Relaxed surfaces of Li18Cd11AsHSn9S39 (P1)

Miller indices refer to the conventional cell with roughly a = 10.6 Å, b = 12.4 Å, c = 14.8 Å, alpha = 101.3°, beta = 108.1°, gamma = 83.4°. A slab's termination, or an adsorbate's site, needn't be the most stable one. Unless it was free, the lattice is the bulk crystal's, which may come from another functional.

A (-111) slab (2 As, 22 Cd, 2 H, 36 Li, 78 S and 18 Sn atoms), relaxed in r2SCAN with the first 79 atoms held:
158
Lattice="15.193 0 0 -2.6984 17.1905 0 0 0 26.1291" pbc="T T F"
S 2.216 1.502 10.475
Cd 0.103 0.056 10.647
Cd 6.932 13.748 10.639
Sn 7.559 0.002 10.736
Sn 13.147 3.457 10.749
S 7.671 4.785 10.696
Cd 11.061 6.88 10.709
S 13.224 8.232 10.674
Cd 1.495 10.396 10.681
S 3.676 11.622 10.721
S 9.123 15.112 10.67
S 9.608 1.275 10.834
Cd 5.491 3.458 10.798
Sn 3.565 6.91 10.756
Sn 8.997 10.31 10.805
Sn -0.57 13.768 10.808
S 1.419 15.04 10.768
S -0.031 4.754 10.871
S 5.514 8.228 10.949
S 11.039 11.582 10.918
Li 3.76 0.004 11.768
Li 1.734 3.468 11.849
Li 3.148 13.714 11.824
Li 10.772 13.797 11.838
Li 11.397 0.008 11.871
S 5.879 1.227 11.944
S 13.459 1.352 11.876
Li 9.303 3.435 11.9
S 11.422 4.65 11.916
Li -0.353 6.902 11.895
Li 7.229 6.875 11.937
S 1.778 8.11 11.913
Li 12.854 10.314 11.881
S 7.189 11.506 11.875
S -2.322 15.029 11.896
S 5.184 15.123 11.911
S 3.721 4.836 11.977
S 9.29 8.226 11.958
S -0.316 11.68 11.982
S 0.37 16.847 14.147
Li 14.125 1.709 14.226
Li 6.607 1.753 14.232
S 1.058 2.91 14.152
S 8.613 3.102 14.197
Li 12.071 5.133 14.241
S 6.586 6.389 14.197
S 14.124 6.501 14.184
Cd 2.882 8.547 14.188
S 12.174 9.819 14.186
Cd 7.894 12.043 14.248
Li 0.496 12.064 14.242
S 10.057 13.435 14.189
Li -1.646 15.471 14.209
Li 5.883 15.577 14.194
S 8.024 16.752 14.195
Li 4.557 5.146 14.255
Li 9.999 8.612 14.26
S 2.631 13.304 14.289
H 4.476 9.186 14.442
S 10.335 6.443 15.227
S 0.791 9.836 15.209
As 4.214 12.011 15.239
Sn 2.787 1.727 15.342
S 4.828 2.983 15.277
Sn -1.304 8.588 15.342
S 11.78 16.739 15.261
Cd 0.612 5.056 15.45
Sn 8.256 5.193 15.379
Li 6.094 8.433 15.376
Cd 11.851 12.014 15.438
S -1.197 13.384 15.406
S 6.048 13.436 15.352
Cd 2.142 15.529 15.445
Sn 9.708 15.54 15.384
S 4.292 16.882 15.446
Cd 10.316 1.768 15.525
S 12.534 3.077 15.466
S 2.827 6.322 15.522
S 8.25 9.853 15.452
H -1.811 14.885 5.164
Cd 12.799 14.829 6.749
S -0.97 6.529 7.144
S 12.199 9.8 7.131
S 4.593 9.965 7.141
S 2.605 13.247 7.128
S 8.056 16.725 7.125
S 8.683 3.144 7.165
S 6.658 6.455 7.17
S 10.251 13.487 7.16
S 1.271 2.958 7.302
Li 14.392 1.78 7.539
Li 4.615 5.326 7.506
Li 2.62 8.736 7.546
Li 0.592 12.102 7.49
Li 8.201 12.141 7.537
Li 6.029 15.494 7.488
Li 12.286 5.244 7.556
Li 10.172 8.654 7.577
Cd 6.676 1.896 7.809
S 11.799 16.706 8.241
As 2.728 1.607 8.286
S 10.366 6.403 8.284
S 0.699 9.866 8.306
S 6.26 13.287 8.251
S 12.57 3.04 8.427
S 4.577 3.072 8.356
Sn 8.265 5.231 8.413
Sn -1.342 8.566 8.365
Sn 4.161 11.979 8.385
Sn 9.677 15.491 8.38
S 4.161 16.71 8.448
Cd 10.408 1.659 8.469
Cd 0.699 5.179 8.496
S 2.863 6.547 8.471
S 8.417 9.957 8.493
Cd 11.778 11.847 8.536
S -1.249 13.265 8.514
Cd 6.171 8.608 8.556
Li 2.334 15.011 8.61
S 3.604 11.826 17.411
S 2.115 1.352 17.613
S 13.23 8.228 17.602
S 9.067 15.122 17.647
Cd 15.104 0.011 17.716
Cd 5.619 3.482 17.721
S 7.804 4.76 17.659
Cd 10.996 6.738 17.678
S 5.513 8.18 17.685
Cd 1.462 10.324 17.654
Sn 8.953 10.289 17.741
Sn -0.662 13.764 17.746
Sn 7.611 0.083 17.784
Sn 13.056 3.467 17.825
S -0.008 4.68 17.844
Sn 3.521 6.879 17.818
S 11.02 11.595 17.782
Cd 6.852 13.772 17.806
S 1.368 15.076 17.818
S 9.592 1.401 17.884
Li 5.334 10.406 18.369
Li 7.377 6.954 18.478
Li 12.936 10.403 18.54
Li 3.303 13.94 18.493
Li 3.896 0.112 18.577
Li 11.429 0.16 18.608
Li 1.921 3.55 18.562
Li -0.191 6.93 18.569
Li 10.848 13.818 18.564
S 5.889 1.27 18.941
S 1.829 8.178 18.925
S 9.355 8.27 18.919
S 7.334 11.58 18.949
S -0.275 11.7 18.892
S -2.327 15.001 18.926
S 13.433 1.386 18.977
S 3.86 4.836 19.001
S 5.204 15.214 19.015
S 11.531 4.752 19.062

A (011) slab (2 As, 22 Cd, 2 H, 36 Li, 78 S and 18 Sn atoms), relaxed in r2SCAN with the first 105 atoms held:
158
Lattice="10.6017 0 0 -4.3395 20.308 0 0 0 34.1736" pbc="T T F"
Sn 6.877 13.948 11.524
Sn 0.866 17.31 11.479
S 1.374 1.26 11.673
S 3.088 18.215 11.683
Li 4.64 10.654 11.917
S 0.89 14.965 11.987
S 6.815 11.647 12.197
Cd 3.809 0.609 12.335
Cd 8.229 4.073 12.391
S -0.012 5.085 12.541
S 4.587 8.37 12.584
Li 3.049 14.302 12.775
Li -2.913 17.682 12.775
S 8.218 1.574 13.035
S -0.604 18.46 12.997
Sn 6.785 7.677 13.136
Sn 0.818 10.95 13.197
S 3.021 11.93 13.233
S -3.06 15.322 13.384
Li 4.517 4.41 13.537
Li -0.125 0.977 13.633
S 0.849 8.625 13.607
S 6.685 5.37 13.896
Cd -0.668 14.61 13.957
Cd 3.834 17.952 14.12
S 4.533 2.045 14.311
S 6.194 18.932 14.259
Li 3.04 8.04 14.388
Li 7.616 11.347 14.442
S -0.706 12.153 14.605
Sn 0.762 4.747 14.805
S 3.607 15.497 14.835
Sn 6.755 1.347 14.921
S 2.98 5.646 14.972
S 7.501 9.006 15.037
S 0.807 2.4 15.344
Li 0.144 18.305 15.316
Li 6.024 15.07 15.357
Cd -0.705 8.349 15.556
Cd 3.826 11.759 15.63
S 2.334 19.334 15.677
S 6.172 12.686 15.913
S 0.203 15.923 15.968
Li 7.56 5.141 16.105
Li 2.964 1.691 16.165
S -0.729 5.884 16.302
S 3.748 9.318 16.379
Sn -3.626 18.681 16.532
S 7.435 2.758 16.735
As 2.278 15.404 16.679
S -1.406 19.608 16.663
Li -0.065 12.082 16.925
Li 6.046 8.748 16.955
S 2.143 13.111 17.04
S 6.9 16.404 17.153
Cd 9.854 2.202 17.333
Cd 3.72 5.469 17.407
S 6.095 6.401 17.631
S 0.007 9.747 17.64
Li -1.479 15.777 17.881
S 5.604 20.048 17.999
S 3.663 3.01 18.088
Cd 3.311 18.838 18.101
Sn 2.226 9.053 18.2
Sn 6.824 12.487 18.219
S -1.541 13.352 18.38
H 3.684 17.201 18.544
Li 5.953 2.435 18.635
Li -0.039 5.85 18.64
S 6.862 10.138 18.772
S 2.175 6.779 18.956
Li 5.413 16.31 19.067
Cd -0.726 19.37 19.134
S 6.011 0.085 19.318
S -0.038 3.525 19.39
Cd 3.038 12.879 19.43
Li -1.544 9.432 19.524
S 5.382 13.791 19.637
S -0.644 16.966 19.821
Sn 6.771 6.141 19.919
Sn 2.18 2.779 19.963
S 8.993 7.046 20.123
S 2.939 10.4 20.112
S 6.795 3.796 20.426
Li 6.205 19.793 20.356
S 2.118 0.479 20.637
Cd 5.374 9.748 20.774
Cd -0.807 13.213 20.831
S 1.553 14.224 20.981
S 6.153 17.509 21.023
Li 8.954 3.133 21.214
Li 2.991 6.514 21.215
S 5.301 7.292 21.436
S -0.818 10.714 21.475
Sn -2.251 16.816 21.575
Sn 2.383 20.089 21.636
S 8.926 0.761 21.673
S 2.845 4.154 21.824
Li 6.082 13.549 21.976
S 2.415 17.765 22.047
Li 1.44 10.117 22.072
S -2.351 14.51 22.335
Cd 5.237 3.442 22.397
Cd -0.863 6.783 22.56
S 1.497 7.764 22.699
S 4.572 3.613 7.493
S 2.073 0.346 7.894
Cd 2.252 2.866 7.938
Li 9.144 2.868 8.841
S 0.416 4.317 8.759
Li -0.165 19.936 8.766
S 8.968 0.562 9.15
S 0.232 17.568 9.174
S -2.279 14.121 9.593
Cd -1.993 16.565 9.571
Sn 5.31 3.31 9.71
Sn -3.785 20.299 9.71
S 7.518 4.263 9.947
Li -1.149 5.917 10.055
S 5.34 0.975 10.342
Li -0.153 13.502 10.439
Li 4.685 16.818 10.549
S -3.803 17.979 10.475
Li 4.276 6.764 10.927
S 0.249 11.189 10.851
S 4.667 14.512 10.942
Li 7.556 0.285 11.049
Cd 1.423 3.701 10.959
S 8.064 7.84 11.097
S 3.845 4.504 11.241
Cd -1.97 10.233 11.228
Li 4.562 16.916 22.658
Li -1.149 20.263 22.707
S 6.069 11.16 22.751
S 5.256 0.985 23.111
S 9.525 4.373 23.181
Sn 2.456 13.921 23.234
Sn 8.287 10.497 23.348
S 4.634 14.692 23.498
Cd 0.632 17.076 23.545
S -1.619 18.06 23.547
Li 1.254 4.378 23.718
Li 5.974 7.12 23.78
S 2.454 11.521 23.774
S 8.194 8.151 24.131
S 6.102 4.817 24.371
Li -1.265 14.105 24.37
Li 4.516 10.531 24.478
S 0.926 14.926 24.793
As 8.094 4.043 24.927
Sn 2.331 7.665 25.03
S -1.758 11.882 25.219
S 4.547 8.314 25.279
Cd 0.564 11.093 25.27
H 8.537 5.365 25.688
S 1.317 5.608 25.791
Cd -0.707 7.162 25.765
S 0.901 9.004 26.544
